Relaxed structures from a DFT study of an O vacancy near the interface of amorphous HfO2 on amorphous InGaZnO4

They can include metastable forms and reference structures, such as a clean host or a free molecule. Learned potentials proposed many of the starting structures, and made any amorphous part.

A periodic cell (Ga20Hf40In20O159Zn20, charge +1, net moment 1 μB), relaxed in r2SCAN:
259
Lattice="11 0 0 0 11 0 0 0 26.3517" pbc="T T T"
O 7.879 1.041 0.078
O 6.044 8.406 0.119
In 1.706 9.293 0.214
O 4.383 5.708 0.441
O 5.136 0.108 0.488
Ga 0.904 4.29 0.733
O 3.426 8.279 0.692
In 9.552 2.148 0.894
Zn 5.278 2.042 0.988
O 10.438 5.639 0.965
O 0.194 8.031 1.134
Zn 6.982 7.533 1.623
O 7.622 9.775 1.553
In 1.989 1.053 1.682
O 7.184 5.436 1.711
In 4.808 9.582 1.83
In 9.694 9.591 1.874
O 0.764 10.367 1.946
O 0.762 2.761 2.007
O 1.855 5.299 2.005
Zn 7.261 0.598 2.066
O 3.694 2.165 2.196
In 3.653 6.573 2.207
Ga 8.982 5.514 2.281
O 8.796 7.471 2.337
O 6.644 2.431 2.37
Ga 0.607 6.698 2.396
O 9.284 0.825 2.663
O 9.243 3.654 2.658
O 5.346 7.772 2.795
Zn 2.974 3.759 2.938
Zn 6.191 4.221 2.929
O 3.116 10.511 2.873
O 1.971 7.72 3.09
O 5.815 10.864 3.396
O 4.507 4.901 3.487
Ga 1.599 9.46 3.496
Zn 4.222 0.952 3.729
O 10.455 5.928 3.669
In 0.117 3.856 3.796
Zn 8.128 2.455 3.853
O 10.412 9.304 3.939
O 7.659 6.002 4.536
In 9.133 7.61 4.533
In 10.188 0.384 4.626
O 2.002 3.978 4.612
In 5.787 7.221 4.769
Ga 6.821 10.402 4.842
O 3.658 6.875 4.946
O 6.748 3.289 5.03
O 7.307 8.682 4.973
O 8.161 0.699 5.223
O 10.269 2.593 5.2
O 2.086 9.54 5.326
O 3.688 1.722 5.4
In 3.622 4.872 5.577
Ga 7.24 4.83 5.897
Zn 5.392 2.184 6.073
Ga 2.984 8.095 6.098
In 2.018 0.634 6.181
O 5.948 0.118 6.318
O 5.621 5.638 6.321
O 9.879 7.539 6.498
O 10.982 10.743 6.501
O 4.752 8.498 6.701
Zn 0.338 8.8 6.845
Ga 10.629 3.075 6.961
Ga 7.713 0.998 7.09
O 0.059 4.799 7.418
O 8.315 4.902 7.395
O 1.8 7.491 7.352
Ga 4.876 10.157 7.485
O 3.25 4.535 7.592
Ga 9.727 6.113 7.607
O 0.962 1.929 7.669
O 6.44 2.27 7.7
Zn 5.53 6.987 7.743
O 3.12 10.684 7.728
O 9.172 2.187 7.755
O 8.455 10.601 8.043
Zn 1.72 5.664 8.104
In 10.371 0.424 8.479
O 7.183 7.284 8.684
In 7.772 3.484 8.934
O 0.564 9.559 8.854
O 5.752 10.438 9.042
Zn 1.992 2.305 9.213
Ga 4.172 4.55 9.28
O 4.489 6.458 9.269
O 10.25 6.695 9.338
In 7.55 9.206 9.262
Ga 2.353 9.999 9.301
Zn 5.474 1.41 9.451
O 3.907 2.689 9.556
O 6.074 4.488 10.016
O 3.637 8.914 10.015
O 2.372 5.416 10.116
Ga 10.871 8.356 10.103
O 2.125 0.482 10.306
O 7.153 1.972 10.279
O 10.059 0.957 10.441
O 9.015 3.981 10.576
In 6.316 6.605 10.562
Ga 3.142 7.151 10.566
O 9.247 9.057 10.614
Ga 9.617 5.704 10.788
O 1.315 2.771 10.984
O 1.383 7.93 11.078
O 6.471 8.782 11.089
Ga 4.907 9.847 11.128
O 5.039 0.676 11.311
In 8.269 0.652 11.377
Zn 0.623 0.62 11.587
In 3.373 1.847 11.597
O 8.167 6.446 11.621
Zn 6.735 3.342 11.711
Ga 1.689 4.431 11.661
O 10.982 5.227 11.917
O 4.532 6.753 11.89
O 3.485 3.931 12.134
In 9.849 3.226 12.438
In 8.559 8.451 12.566
O 0.248 9.947 12.564
O 4.215 9.417 12.799
O 7.908 2.172 12.891
Ga 4.453 5.233 12.897
Ga 1.038 8.33 12.976
O 8.023 10.5 13.035
O 10.756 1.558 13.214
O 6.175 4.532 13.15
O 2.622 1.009 13.337
O 1.995 6.691 13.442
O 10.369 7.488 13.368
Zn 5.501 8.25 13.499
O 1.165 3.922 13.599
Zn 7.75 5.785 13.72
O 7.198 7.614 13.851
O 9.373 4.595 13.986
Zn 10.264 10.714 13.97
Hf 0.201 5.725 14.134
Zn 3.263 10.321 14.168
Hf 1.412 2.127 14.472
Hf 7.403 0.966 14.628
O 4.242 5.513 14.724
O 1.832 8.855 14.74
O 5.637 2.254 15.063
Hf 2.971 7.131 15.267
O 4.693 8.211 15.329
Hf 5.656 4.232 15.401
O 8.951 10.874 15.392
O 0.655 0.311 15.523
O 8.415 2.352 15.722
O 7.33 5.198 15.685
O 6.074 10.828 15.728
O 1.628 5.659 15.827
O 2.864 2.616 15.851
O 0.075 2.789 15.937
O 10.177 6.012 15.918
O 3.334 10.728 16.07
Hf 9.175 4.26 16.198
Hf 4.509 1.26 16.521
Hf 9.985 1.151 16.575
Hf 1.293 9.732 16.717
Hf 5.827 9.036 16.775
O 7.505 8.048 16.927
O 2.389 7.849 17.139
O 10.792 8.256 17.134
O 5.366 4.268 17.336
Hf 0.586 6.407 17.446
Hf 1.751 3.344 17.485
O 10.874 4.336 17.653
O 10.463 10.599 17.832
O 5.077 7.398 17.912
O 5.838 1.46 18.035
O 8.296 4.61 17.971
Hf 6.734 6.101 18.143
Hf 9.028 8.748 18.137
O 9.32 1.987 18.3
O 3.457 2.268 18.266
O 2.235 10.251 18.358
O 5.088 9.912 18.528
O 2.105 5.135 18.554
O 7.949 10.399 18.566
O 1.015 1.973 18.671
Hf 3.533 8.486 19.004
Hf 5.204 3.205 19.145
O 8.107 7.174 19.193
Hf 9.81 3.793 19.305
O 10.58 6.111 19.325
Hf 9.647 0.429 19.637
Hf 6.296 0.24 19.743
Hf 2.547 0.832 19.676
O 5.831 5.281 19.699
O 1.656 7.758 19.689
O 9.969 8.891 19.985
O 6.829 2.487 20.158
O 4.546 1.26 20.372
Hf 1.382 5.754 20.373
O 0.484 0.164 20.616
O 8.631 4.786 20.566
O 2.975 9.909 20.619
O 0.422 4.02 20.723
O 4.256 7.584 20.659
O 9.657 2.213 20.764
O 4.154 3.817 20.789
O 8.097 0.162 20.93
Hf 9.255 6.709 20.905
Hf 0.791 9.11 21.034
O 2.26 1.977 21.385
O 5.975 9.907 21.443
Hf 4.678 5.704 21.58
Hf 7.527 3.515 21.723
Hf 0.364 2.228 21.844
O 0.162 7.01 21.757
O 7.877 7.821 21.855
O 2.55 5.914 21.989
Hf 4.174 9.198 22.239
Hf 4.118 2.317 22.306
O 6.515 5.184 22.288
Hf 7.881 9.769 22.391
O 2.071 8.671 22.61
O 10.054 9.533 22.578
O 4.036 0.203 22.824
O 6.155 2.394 22.88
O 8.964 5.671 22.889
O 5.09 7.368 23.094
O 4.152 4.27 23.216
O 8.699 2.902 23.264
O 0.582 0.808 23.434
Hf 1.527 6.941 23.445
O 0.391 3.392 23.51
Hf 7.245 6.713 23.556
O 8.508 0.118 24.017
O 7.264 8.747 24.13
O 3.24 2.09 24.28
Hf 9.679 4.424 24.342
Hf 10.386 10.413 24.357
O 3.958 9.247 24.506
O 6.123 0.288 24.587
Hf 7.305 1.99 24.58
O 0.095 6.013 24.629
O 2.951 6.326 24.713
Hf 4.13 0.221 24.836
Hf 1.183 2.081 24.947
O 5.893 5.827 24.892
O 0.591 8.617 24.879
Hf 4.016 4.34 25.176
O 8.485 6.332 25.303
Hf 4.581 7.409 25.314
O 8.246 3.592 25.628
O 5.578 3.055 25.713
Hf 7.274 10.005 25.794
O 10.815 0.818 25.929
O 10.75 3.368 25.936
Hf 10.145 7.276 25.873
O 9.3 9.261 25.919
O 2.29 3.624 26.034
O 2.368 0.317 26.059
Zn 6.889 4.854 26.248

A periodic cell (Ga20Hf40In20O159Zn20, charge +2), relaxed in HSE06:
259
Lattice="11 0 0 0 11 0 0 0 26.3517" pbc="T T T"
O 7.776 1.024 0.022
O 5.136 0.082 0.414
O 4.41 5.633 0.412
In 9.411 2.18 0.788
Ga 0.967 4.371 0.762
O 3.457 8.136 0.76
Zn 5.291 2.003 0.989
O 10.616 5.756 0.95
O 0.308 8.407 1.165
Zn 6.931 7.334 1.387
O 7.403 9.752 1.506
O 8.863 7.406 1.604
O 7.213 5.336 1.705
In 4.994 9.499 1.743
In 1.983 1.065 1.803
In 9.472 9.536 1.806
O 1.872 5.457 2.044
Zn 7.261 0.585 2.069
O 1.008 2.93 2.091
Ga 9.044 5.523 2.14
O 3.745 2.138 2.228
In 3.688 6.526 2.208
O 6.721 2.422 2.334
Ga 0.629 6.907 2.369
O 9.302 0.744 2.481
O 9.333 3.67 2.592
O 3.27 10.415 2.586
O 5.431 7.665 2.724
Zn 2.925 3.719 2.964
Zn 6.191 4.17 2.965
O 1.937 7.813 3.252
O 5.851 10.821 3.417
O 1.052 0.19 3.512
O 4.495 4.86 3.497
O 10.365 6.071 3.556
Ga 1.998 9.562 3.625
Zn 4.262 0.877 3.678
Zn 8.209 2.469 3.831
In 0.131 3.951 3.784
O 9.969 9.246 3.821
In 10.208 0.277 4.495
O 7.702 6.004 4.518
O 1.98 4.062 4.656
In 5.824 7.187 4.719
In 9.12 7.572 4.67
Ga 6.873 10.373 4.845
O 6.788 3.291 4.978
O 3.738 6.917 4.95
O 7.283 8.638 5.006
O 10.332 2.566 5.116
O 8.216 0.688 5.166
O 3.711 1.653 5.357
O 2.534 9.648 5.383
In 3.627 4.926 5.562
Ga 7.27 4.811 5.88
Zn 5.43 2.136 6.043
In 2.135 0.588 6.237
Ga 3.118 8.091 6.182
O 6.01 0.102 6.314
O 5.668 5.629 6.286
O 0.137 10.682 6.367
O 9.921 7.5 6.568
O 4.843 8.469 6.81
Ga 10.678 3.028 6.886
Zn 0.375 8.752 6.92
Ga 7.771 0.971 7.059
O 1.84 7.464 7.306
O 0.087 4.747 7.394
O 8.345 4.864 7.376
Ga 4.962 10.146 7.519
O 1.014 1.882 7.611
O 3.305 4.551 7.565
Ga 9.761 6.051 7.648
O 9.236 2.147 7.707
O 6.512 2.259 7.654
Zn 5.637 6.934 7.753
O 3.231 10.727 7.819
O 8.539 10.536 7.946
Zn 1.748 5.628 8.1
In 10.424 0.38 8.396
O 7.267 7.258 8.71
O 0.626 9.541 8.838
In 7.816 3.45 8.924
O 5.88 10.45 9.037
Zn 2.02 2.279 9.195
In 7.622 9.19 9.246
Ga 4.215 4.546 9.268
O 4.542 6.441 9.267
O 10.31 6.649 9.349
Ga 2.413 9.999 9.342
Zn 5.505 1.407 9.458
O 3.935 2.694 9.535
O 6.122 4.479 9.997
O 3.696 8.912 10.035
O 2.402 5.424 10.097
Ga 10.922 8.332 10.099
O 2.127 0.483 10.31
O 7.19 1.961 10.266
O 10.083 0.874 10.356
O 9.042 3.96 10.578
In 6.349 6.603 10.565
Ga 3.193 7.143 10.563
O 9.294 9.004 10.587
Ga 9.631 5.688 10.798
O 1.343 2.776 10.946
O 1.435 7.941 11.069
O 6.523 8.773 11.069
Ga 4.969 9.838 11.153
O 5.021 0.672 11.28
In 8.336 0.692 11.374
Zn 0.614 0.602 11.563
In 3.373 1.85 11.588
Ga 1.701 4.425 11.634
O 8.183 6.426 11.619
Zn 6.768 3.362 11.696
O 0.003 5.218 11.914
O 4.56 6.738 11.879
O 3.483 3.93 12.13
In 9.861 3.251 12.475
In 8.581 8.449 12.535
O 0.258 9.935 12.56
O 4.286 9.435 12.822
O 7.923 2.18 12.882
Ga 4.457 5.227 12.892
Ga 1.042 8.322 12.973
O 8.077 10.51 12.998
O 10.755 1.555 13.171
O 6.174 4.529 13.154
O 2.63 1.018 13.326
O 10.382 7.476 13.344
O 2.001 6.69 13.446
O 1.147 3.904 13.592
Zn 5.542 8.267 13.554
Zn 7.75 5.798 13.73
O 7.244 7.634 13.836
O 9.376 4.607 13.988
Zn 10.249 10.716 13.95
Hf 0.214 5.721 14.13
Zn 3.264 10.323 14.153
Hf 1.404 2.11 14.466
Hf 7.397 0.971 14.624
O 4.242 5.512 14.715
O 1.839 8.85 14.735
O 5.63 2.253 15.069
Hf 2.972 7.128 15.268
Hf 5.653 4.23 15.394
O 4.697 8.201 15.351
O 8.934 10.887 15.382
O 0.631 0.302 15.508
O 8.41 2.356 15.713
O 7.323 5.195 15.68
O 6.064 10.829 15.722
O 2.845 2.607 15.846
O 1.624 5.663 15.826
O 0.074 2.778 15.935
O 10.179 6.005 15.91
O 3.317 10.732 16.061
Hf 9.16 4.267 16.196
Hf 4.489 1.258 16.515
Hf 9.97 1.149 16.572
Hf 1.281 9.724 16.703
Hf 5.819 9.045 16.793
O 7.482 8.034 16.931
O 2.376 7.849 17.136
O 10.781 8.251 17.132
O 5.36 4.276 17.33
Hf 0.566 6.399 17.439
Hf 1.724 3.336 17.475
O 10.845 4.325 17.653
O 10.434 10.591 17.819
O 5.063 7.404 17.926
O 5.803 1.46 18.042
O 8.277 4.606 17.966
Hf 6.707 6.095 18.146
Hf 9.008 8.742 18.127
O 9.297 1.969 18.299
O 3.428 2.266 18.259
O 2.216 10.243 18.348
O 5.052 9.912 18.527
O 2.065 5.129 18.553
O 7.911 10.379 18.554
O 0.992 1.963 18.658
Hf 3.501 8.48 18.991
Hf 5.172 3.204 19.133
O 8.085 7.17 19.187
Hf 9.778 3.769 19.3
O 10.55 6.11 19.32
Hf 9.625 0.407 19.632
Hf 6.261 0.241 19.733
Hf 2.498 0.828 19.662
O 5.789 5.269 19.698
O 1.629 7.748 19.686
O 9.937 8.915 19.979
O 6.78 2.503 20.168
O 4.497 1.252 20.381
Hf 1.332 5.747 20.364
O 0.47 0.153 20.611
O 8.6 4.772 20.554
O 2.931 9.891 20.606
O 0.379 4.014 20.734
O 4.218 7.576 20.668
O 9.655 2.182 20.756
O 4.113 3.81 20.78
O 8.052 0.165 20.9
Hf 9.21 6.696 20.891
Hf 0.76 9.101 21.026
O 2.215 1.967 21.392
O 5.926 9.908 21.428
Hf 4.605 5.682 21.562
Hf 7.446 3.576 21.721
O 0.114 7.011 21.746
O 7.839 7.819 21.838
Hf 0.324 2.234 21.862
O 2.49 5.903 21.988
Hf 4.114 9.19 22.195
Hf 4.065 2.293 22.287
O 6.441 5.244 22.28
Hf 7.847 9.768 22.352
O 2.027 8.648 22.611
O 10.01 9.569 22.575
O 3.962 0.153 22.861
O 6.093 2.408 22.862
O 8.904 5.67 22.87
O 4.089 4.241 23.189
O 5.001 7.461 23.167
O 8.614 2.964 23.255
Hf 1.44 6.92 23.439
O 0.539 0.833 23.481
O 0.316 3.399 23.546
Hf 7.225 6.735 23.559
O 8.453 0.158 23.982
O 7.294 8.761 24.098
O 3.189 2.077 24.317
Hf 9.636 4.479 24.364
Hf 10.322 10.436 24.354
O 6.046 0.265 24.492
Hf 7.256 1.972 24.521
O 0.011 6.059 24.656
O 2.868 6.289 24.722
O 3.671 9.258 24.735
Hf 4.068 0.247 24.866
O 5.873 5.799 24.854
O 0.496 8.613 24.85
Hf 1.105 2.121 24.998
Hf 3.975 4.296 25.145
O 8.476 6.32 25.274
Hf 4.517 7.337 25.307
O 8.232 3.548 25.65
O 5.547 3.027 25.701
Hf 7.189 10.035 25.731
O 9.232 9.348 25.928
O 10.738 0.86 25.959
O 10.736 3.43 26.018
O 2.266 3.644 26.025
Hf 10.055 7.344 25.975
O 2.267 0.319 26.195
Zn 6.781 4.749 26.238
In 1.942 9.189 26.245
O 6.005 8.367 26.345

A periodic cell (Ga20Hf40In20O159Zn20, charge +1, net moment 1 μB), relaxed in HSE06:
259
Lattice="11 0 0 0 11 0 0 0 26.3517" pbc="T T T"
O 7.932 1.086 0.068
O 6.062 8.422 0.111
In 1.713 9.3 0.225
O 4.379 5.722 0.419
O 5.181 0.117 0.483
Ga 0.889 4.284 0.719
O 3.437 8.296 0.671
In 9.633 2.082 0.926
O 10.454 5.644 0.938
Zn 5.29 2.049 0.996
O 0.19 8.044 1.143
O 7.667 9.791 1.518
Zn 6.977 7.471 1.581
In 2.01 1.044 1.677
O 7.194 5.397 1.69
In 4.871 9.569 1.791
In 9.699 9.548 1.904
O 0.769 2.743 1.989
O 1.854 5.293 1.986
O 0.791 10.359 2.004
Zn 7.287 0.602 2.059
O 3.689 2.164 2.196
Ga 8.996 5.493 2.243
In 3.656 6.57 2.171
O 8.781 7.435 2.318
O 6.63 2.412 2.409
Ga 0.61 6.692 2.388
O 9.266 3.644 2.637
O 9.3 0.828 2.684
O 5.348 7.75 2.766
O 3.19 10.499 2.807
Zn 2.982 3.768 2.928
Zn 6.209 4.217 2.957
O 1.992 7.706 3.058
O 5.853 10.833 3.387
O 4.509 4.915 3.482
Ga 1.732 9.461 3.453
O 10.46 5.91 3.643
Zn 4.265 0.939 3.704
In 0.12 3.841 3.787
Zn 8.158 2.444 3.86
O 10.284 9.281 3.952
O 7.637 5.974 4.53
In 9.092 7.579 4.524
In 10.189 0.333 4.633
O 2.001 3.985 4.595
In 5.77 7.191 4.736
Ga 6.83 10.372 4.848
O 3.656 6.891 4.946
O 6.764 3.276 5.039
O 7.267 8.641 4.978
O 8.171 0.659 5.239
O 10.265 2.585 5.185
O 2.131 9.557 5.274
O 3.702 1.677 5.385
In 3.595 4.904 5.56
Ga 7.223 4.821 5.906
Zn 5.405 2.158 6.067
Ga 2.979 8.111 6.096
In 2.022 0.618 6.163
O 5.954 0.094 6.316
O 5.607 5.638 6.301
O 9.849 7.487 6.484
O 10.996 10.701 6.501
O 4.727 8.495 6.717
Ga 10.623 3.045 6.949
Zn 0.29 8.757 6.853
Ga 7.715 0.97 7.094
O 1.772 7.477 7.305
O 0.042 4.768 7.418
O 8.291 4.882 7.408
Ga 4.87 10.152 7.482
O 0.957 1.903 7.646
O 3.25 4.549 7.567
Ga 9.712 6.077 7.608
O 6.45 2.242 7.702
Zn 5.517 6.983 7.734
O 3.107 10.662 7.713
O 9.174 2.164 7.755
Zn 1.707 5.652 8.086
O 8.453 10.579 8.054
In 10.368 0.392 8.462
O 7.157 7.293 8.691
In 7.768 3.456 8.937
O 0.556 9.529 8.857
O 5.748 10.427 9.033
Zn 1.993 2.28 9.193
Ga 4.165 4.55 9.264
O 4.479 6.447 9.265
O 10.226 6.664 9.338
In 7.537 9.2 9.272
Ga 2.341 9.99 9.289
Zn 5.473 1.401 9.456
O 3.902 2.697 9.538
O 6.075 4.488 9.999
O 3.614 8.908 10.022
O 2.362 5.413 10.104
Ga 10.862 8.326 10.099
O 2.116 0.476 10.283
O 7.147 1.963 10.291
O 10.056 0.916 10.414
O 8.979 3.963 10.609
In 6.302 6.604 10.55
Ga 3.136 7.14 10.565
O 9.24 9.021 10.607
Ga 9.591 5.688 10.795
O 1.328 2.762 10.966
O 1.371 7.91 11.073
O 6.454 8.778 11.081
Ga 4.891 9.84 11.123
O 4.997 0.669 11.289
In 8.292 0.683 11.387
Zn 0.618 0.621 11.571
In 3.358 1.854 11.578
Ga 1.679 4.421 11.641
O 8.145 6.44 11.614
Zn 6.758 3.371 11.703
O 10.97 5.21 11.907
O 4.525 6.736 11.875
O 3.47 3.93 12.133
In 9.842 3.245 12.476
In 8.56 8.456 12.551
O 0.258 9.95 12.56
O 4.223 9.421 12.802
O 7.915 2.183 12.896
Ga 4.443 5.227 12.892
Ga 1.029 8.33 12.965
O 8.036 10.511 13.016
O 10.76 1.574 13.201
O 6.164 4.535 13.156
O 2.621 1.027 13.321
O 10.365 7.489 13.349
O 1.989 6.705 13.441
Zn 5.516 8.275 13.512
O 1.154 3.928 13.593
Zn 7.737 5.804 13.724
O 7.216 7.64 13.842
O 9.373 4.614 13.991
Zn 10.281 10.727 13.966
Hf 0.207 5.735 14.126
Zn 3.251 10.335 14.152
Hf 1.418 2.134 14.467
Hf 7.411 0.974 14.63
O 4.24 5.52 14.716
O 1.831 8.862 14.737
O 5.646 2.265 15.081
Hf 2.974 7.147 15.259
O 4.704 8.21 15.336
Hf 5.654 4.243 15.403
O 8.955 10.89 15.381
O 0.658 0.317 15.512
O 8.432 2.361 15.714
O 7.331 5.198 15.678
O 6.079 10.836 15.726
O 2.868 2.619 15.848
O 1.633 5.68 15.815
O 0.093 2.79 15.94
O 10.189 6.016 15.911
O 3.334 10.741 16.059
Hf 9.175 4.274 16.193
Hf 4.517 1.261 16.526
Hf 9.993 1.158 16.566
Hf 1.309 9.74 16.714
Hf 5.838 9.04 16.778
O 7.513 8.052 16.938
O 2.399 7.862 17.132
O 10.804 8.261 17.133
O 5.381 4.29 17.34
Hf 0.592 6.41 17.434
Hf 1.757 3.346 17.482
O 10.88 4.342 17.646
O 10.477 10.605 17.814
O 5.095 7.414 17.919
O 5.848 1.472 18.039
O 8.306 4.621 17.964
Hf 9.044 8.754 18.135
Hf 6.744 6.11 18.154
O 9.335 1.982 18.29
O 3.47 2.277 18.258
O 2.252 10.258 18.356
O 2.102 5.143 18.543
O 5.099 9.927 18.518
O 7.963 10.403 18.563
O 1.035 1.984 18.676
Hf 3.545 8.501 19.006
Hf 5.216 3.211 19.143
O 8.127 7.185 19.198
Hf 9.824 3.783 19.294
O 10.594 6.128 19.32
Hf 9.67 0.418 19.631
Hf 6.314 0.252 19.738
Hf 2.559 0.84 19.677
O 5.842 5.29 19.703
O 1.674 7.766 19.689
O 9.987 8.941 19.974
O 6.836 2.501 20.165
O 4.558 1.272 20.367
Hf 1.384 5.764 20.362
O 8.647 4.78 20.55
O 0.514 0.171 20.613
O 2.991 9.918 20.616
O 9.698 2.2 20.734
O 0.424 4.032 20.72
O 4.267 7.598 20.659
O 4.177 3.824 20.79
O 8.113 0.169 20.921
Hf 9.264 6.697 20.9
Hf 0.808 9.118 21.027
O 2.277 1.988 21.387
O 5.997 9.916 21.435
Hf 4.683 5.716 21.582
Hf 7.527 3.545 21.723
O 0.172 7.021 21.744
Hf 0.379 2.236 21.837
O 7.912 7.829 21.861
O 2.555 5.92 21.976
Hf 4.195 9.211 22.232
Hf 4.134 2.326 22.302
O 6.519 5.21 22.287
Hf 7.902 9.775 22.38
O 2.085 8.678 22.602
O 10.077 9.541 22.579
O 4.066 0.221 22.826
O 6.175 2.424 22.889
O 8.96 5.659 22.867
O 5.099 7.384 23.085
O 8.742 2.889 23.212
O 4.155 4.275 23.209
O 0.587 0.822 23.434
Hf 1.541 6.949 23.429
O 0.412 3.394 23.51
Hf 7.256 6.73 23.555
O 8.531 0.125 24.016
O 7.266 8.772 24.115
O 3.25 2.092 24.287
Hf 9.691 4.429 24.312
Hf 10.409 10.41 24.354
O 3.99 9.266 24.487
O 6.151 0.318 24.592
Hf 7.356 1.998 24.551
O 0.105 6.022 24.605
O 2.964 6.342 24.696
Hf 4.161 0.232 24.837
Hf 1.196 2.086 24.938
O 5.901 5.86 24.889
O 0.621 8.626 24.888
Hf 4.002 4.357 25.164
O 8.508 6.386 25.27
Hf 4.59 7.429 25.298
O 8.211 3.651 25.515
O 5.56 3.096 25.742
Hf 7.309 10.026 25.78
O 10.871 0.793 25.941
O 10.723 3.344 25.935
Hf 10.165 7.287 25.856
O 9.325 9.265 25.892
O 2.269 3.646 26.009
O 2.402 0.302 26.075
Zn 6.835 4.81 26.238
